Relaxed structures from a DFT study of RuAl (Pm-3m); in shear on (110) along [1-10]

They can include metastable forms, forms that only their symmetry keeps from distorting, and reference structures, such as a clean host or a free molecule. Many lattices were held, and may come from another functional.

The crystal (RuAl), relaxed in r2SCAN with its shear strain held at 1.4% and its other strains free:
{"group": "Pmmm", "cell": {"a": 2.96, "b": 2.981, "c": 3.002}, "sites": [["Al", "1h", 0.5, 0.5, 0.5], ["Ru", "1a", 0, 0, 0]]}

The crystal (RuAl), relaxed in r2SCAN with its shear strain held at 3.5% and its other strains free:
{"group": "P2/m", "cell": {"a": 2.93, "b": 2.98, "c": 3.035, "beta": 90.05}, "sites": [["Al", "1h", 0.5, 0.5, 0.5], ["Ru", "1a", 0, 0, 0]]}

The crystal (RuAl), relaxed in r2SCAN with its shear strain held at 7% and its other strains free:
{"group": "P2/m", "cell": {"a": 2.883, "b": 2.977, "c": 3.092, "beta": 90.2}, "sites": [["Al", "1h", 0.5, 0.5, 0.5], ["Ru", "1a", 0, 0, 0]]}

The crystal (RuAl), relaxed in r2SCAN with its shear strain held at 10.5% and its other strains free:
{"group": "P2/m", "cell": {"a": 2.841, "b": 2.97, "c": 3.153, "beta": 90.45}, "sites": [["Al", "1h", 0.5, 0.5, 0.5], ["Ru", "1a", 0, 0, 0]]}

The crystal (RuAl), relaxed in r2SCAN with its shear strain held at 14% and its other strains free:
{"group": "P2/m", "cell": {"a": 2.802, "b": 2.961, "c": 3.218, "beta": 90.8}, "sites": [["Al", "1h", 0.5, 0.5, 0.5], ["Ru", "1a", 0, 0, 0]]}

The crystal (RuAl), relaxed in r2SCAN with its shear strain held at 17.5% and its other strains free:
{"group": "P2/m", "cell": {"a": 2.768, "b": 2.948, "c": 3.286, "beta": 91.29}, "sites": [["Al", "1h", 0.5, 0.5, 0.5], ["Ru", "1a", 0, 0, 0]]}

The crystal (RuAl), relaxed in r2SCAN with its shear strain held at 21% and its other strains free:
{"group": "P2/m", "cell": {"a": 2.737, "b": 2.935, "c": 3.356, "beta": 91.9}, "sites": [["Al", "1h", 0.5, 0.5, 0.5], ["Ru", "1a", 0, 0, 0]]}

The crystal (RuAl), relaxed in r2SCAN with its shear strain held at 24.5% and its other strains free:
{"group": "P2/m", "cell": {"a": 2.71, "b": 2.919, "c": 3.43, "beta": 92.56}, "sites": [["Al", "1h", 0.5, 0.5, 0.5], ["Ru", "1a", 0, 0, 0]]}

The crystal (RuAl), relaxed in r2SCAN with its shear strain held at 28% and its other strains free:
{"group": "P2/m", "cell": {"a": 2.691, "b": 2.884, "c": 3.514, "beta": 92.53}, "sites": [["Al", "1h", 0.5, 0.5, 0.5], ["Ru", "1a", 0, 0, 0]]}

The crystal (RuAl), relaxed in r2SCAN with its shear strain held at 26.25% and its other strains free:
{"group": "P2/m", "cell": {"a": 2.701, "b": 2.902, "c": 3.472, "beta": 92.58}, "sites": [["Al", "1h", 0.5, 0.5, 0.5], ["Ru", "1a", 0, 0, 0]]}

The crystal (RuAl), relaxed in r2SCAN with its shear strain held at 25.38% and its other strains free:
{"group": "P2/m", "cell": {"a": 2.705, "b": 2.91, "c": 3.451, "beta": 92.57}, "sites": [["Al", "1h", 0.5, 0.5, 0.5], ["Ru", "1a", 0, 0, 0]]}

The crystal (RuAl), relaxed in r2SCAN with its shear strain held at 23.5% and its other strains free:
{"group": "P2/m", "cell": {"a": 2.717, "b": 2.925, "c": 3.407, "beta": 92.4}, "sites": [["Al", "1h", 0.5, 0.5, 0.5], ["Ru", "1a", 0, 0, 0]]}

The crystal (RuAl), relaxed in PBEsol with its shear strain held at 1.4% and its other strains free:
{"group": "Pmmm", "cell": {"a": 2.956, "b": 2.977, "c": 2.998}, "sites": [["Al", "1h", 0.5, 0.5, 0.5], ["Ru", "1a", 0, 0, 0]]}

The crystal (RuAl), relaxed in PBEsol with its shear strain held at 3.5% and its other strains free:
{"group": "P2/m", "cell": {"a": 2.926, "b": 2.976, "c": 3.03, "beta": 90.04}, "sites": [["Al", "1h", 0.5, 0.5, 0.5], ["Ru", "1a", 0, 0, 0]]}

The crystal (RuAl), relaxed in PBEsol with its shear strain held at 7% and its other strains free:
{"group": "P2/m", "cell": {"a": 2.879, "b": 2.973, "c": 3.088, "beta": 90.18}, "sites": [["Al", "1h", 0.5, 0.5, 0.5], ["Ru", "1a", 0, 0, 0]]}

The crystal (RuAl), relaxed in PBEsol with its shear strain held at 10.5% and its other strains free:
{"group": "P2/m", "cell": {"a": 2.836, "b": 2.967, "c": 3.148, "beta": 90.42}, "sites": [["Al", "1h", 0.5, 0.5, 0.5], ["Ru", "1a", 0, 0, 0]]}

The crystal (RuAl), relaxed in PBEsol with its shear strain held at 14% and its other strains free:
{"group": "P2/m", "cell": {"a": 2.798, "b": 2.957, "c": 3.213, "beta": 90.75}, "sites": [["Al", "1h", 0.5, 0.5, 0.5], ["Ru", "1a", 0, 0, 0]]}

The crystal (RuAl), relaxed in PBEsol with its shear strain held at 17.5% and its other strains free:
{"group": "P2/m", "cell": {"a": 2.764, "b": 2.943, "c": 3.281, "beta": 91.2}, "sites": [["Al", "1h", 0.5, 0.5, 0.5], ["Ru", "1a", 0, 0, 0]]}

The crystal (RuAl), relaxed in PBEsol with its shear strain held at 21% and its other strains free:
{"group": "P2/m", "cell": {"a": 2.733, "b": 2.929, "c": 3.352, "beta": 91.75}, "sites": [["Al", "1h", 0.5, 0.5, 0.5], ["Ru", "1a", 0, 0, 0]]}

The crystal (RuAl), relaxed in PBEsol with its shear strain held at 24.5% and its other strains free:
{"group": "P2/m", "cell": {"a": 2.71, "b": 2.904, "c": 3.431, "beta": 92.11}, "sites": [["Al", "1h", 0.5, 0.5, 0.5], ["Ru", "1a", 0, 0, 0]]}

The crystal (RuAl), relaxed in PBEsol with its shear strain held at 23.38% and its other strains free:
{"group": "P2/m", "cell": {"a": 2.715, "b": 2.915, "c": 3.403, "beta": 92.07}, "sites": [["Al", "1h", 0.5, 0.5, 0.5], ["Ru", "1a", 0, 0, 0]]}

The crystal (RuAl), relaxed in PBEsol with its shear strain held at 22.26% and its other strains free:
{"group": "P2/m", "cell": {"a": 2.723, "b": 2.924, "c": 3.378, "beta": 91.96}, "sites": [["Al", "1h", 0.5, 0.5, 0.5], ["Ru", "1a", 0, 0, 0]]}

The crystal (RuAl), relaxed in RPBE with its shear strain held at 1.4% and its other strains free:
{"group": "Pmmm", "cell": {"a": 2.999, "b": 3.02, "c": 3.042}, "sites": [["Al", "1h", 0.5, 0.5, 0.5], ["Ru", "1a", 0, 0, 0]]}

The crystal (RuAl), relaxed in RPBE with its shear strain held at 3.5% and its other strains free:
{"group": "P2/m", "cell": {"a": 2.969, "b": 3.02, "c": 3.075, "beta": 90.05}, "sites": [["Al", "1h", 0.5, 0.5, 0.5], ["Ru", "1a", 0, 0, 0]]}

The crystal (RuAl), relaxed in RPBE with its shear strain held at 7% and its other strains free:
{"group": "P2/m", "cell": {"a": 2.922, "b": 3.016, "c": 3.133, "beta": 90.19}, "sites": [["Al", "1h", 0.5, 0.5, 0.5], ["Ru", "1a", 0, 0, 0]]}

The crystal (RuAl), relaxed in RPBE with its shear strain held at 10.5% and its other strains free:
{"group": "P2/m", "cell": {"a": 2.878, "b": 3.01, "c": 3.195, "beta": 90.43}, "sites": [["Al", "1h", 0.5, 0.5, 0.5], ["Ru", "1a", 0, 0, 0]]}

The crystal (RuAl), relaxed in RPBE with its shear strain held at 14% and its other strains free:
{"group": "P2/m", "cell": {"a": 2.839, "b": 3.0, "c": 3.26, "beta": 90.77}, "sites": [["Al", "1h", 0.5, 0.5, 0.5], ["Ru", "1a", 0, 0, 0]]}

The crystal (RuAl), relaxed in RPBE with its shear strain held at 17.5% and its other strains free:
{"group": "P2/m", "cell": {"a": 2.805, "b": 2.987, "c": 3.329, "beta": 91.23}, "sites": [["Al", "1h", 0.5, 0.5, 0.5], ["Ru", "1a", 0, 0, 0]]}

The crystal (RuAl), relaxed in RPBE with its shear strain held at 21% and its other strains free:
{"group": "P2/m", "cell": {"a": 2.773, "b": 2.972, "c": 3.401, "beta": 91.8}, "sites": [["Al", "1h", 0.5, 0.5, 0.5], ["Ru", "1a", 0, 0, 0]]}

The crystal (RuAl), relaxed in RPBE with its shear strain held at 24.5% and its other strains free:
{"group": "P2/m", "cell": {"a": 2.749, "b": 2.948, "c": 3.48, "beta": 92.23}, "sites": [["Al", "1h", 0.5, 0.5, 0.5], ["Ru", "1a", 0, 0, 0]]}

The crystal (RuAl), relaxed in RPBE with its shear strain held at 28% and its other strains free:
{"group": "P2/m", "cell": {"a": 2.728, "b": 2.915, "c": 3.565, "beta": 92.3}, "sites": [["Al", "1h", 0.5, 0.5, 0.5], ["Ru", "1a", 0, 0, 0]]}

The crystal (RuAl), relaxed in RPBE with its shear strain held at 23.49% and its other strains free:
{"group": "P2/m", "cell": {"a": 2.755, "b": 2.958, "c": 3.455, "beta": 92.17}, "sites": [["Al", "1h", 0.5, 0.5, 0.5], ["Ru", "1a", 0, 0, 0]]}

The crystal (RuAl), relaxed in RPBE with its shear strain held at 22.47% and its other strains free:
{"group": "P2/m", "cell": {"a": 2.761, "b": 2.966, "c": 3.432, "beta": 92.06}, "sites": [["Al", "1h", 0.5, 0.5, 0.5], ["Ru", "1a", 0, 0, 0]]}
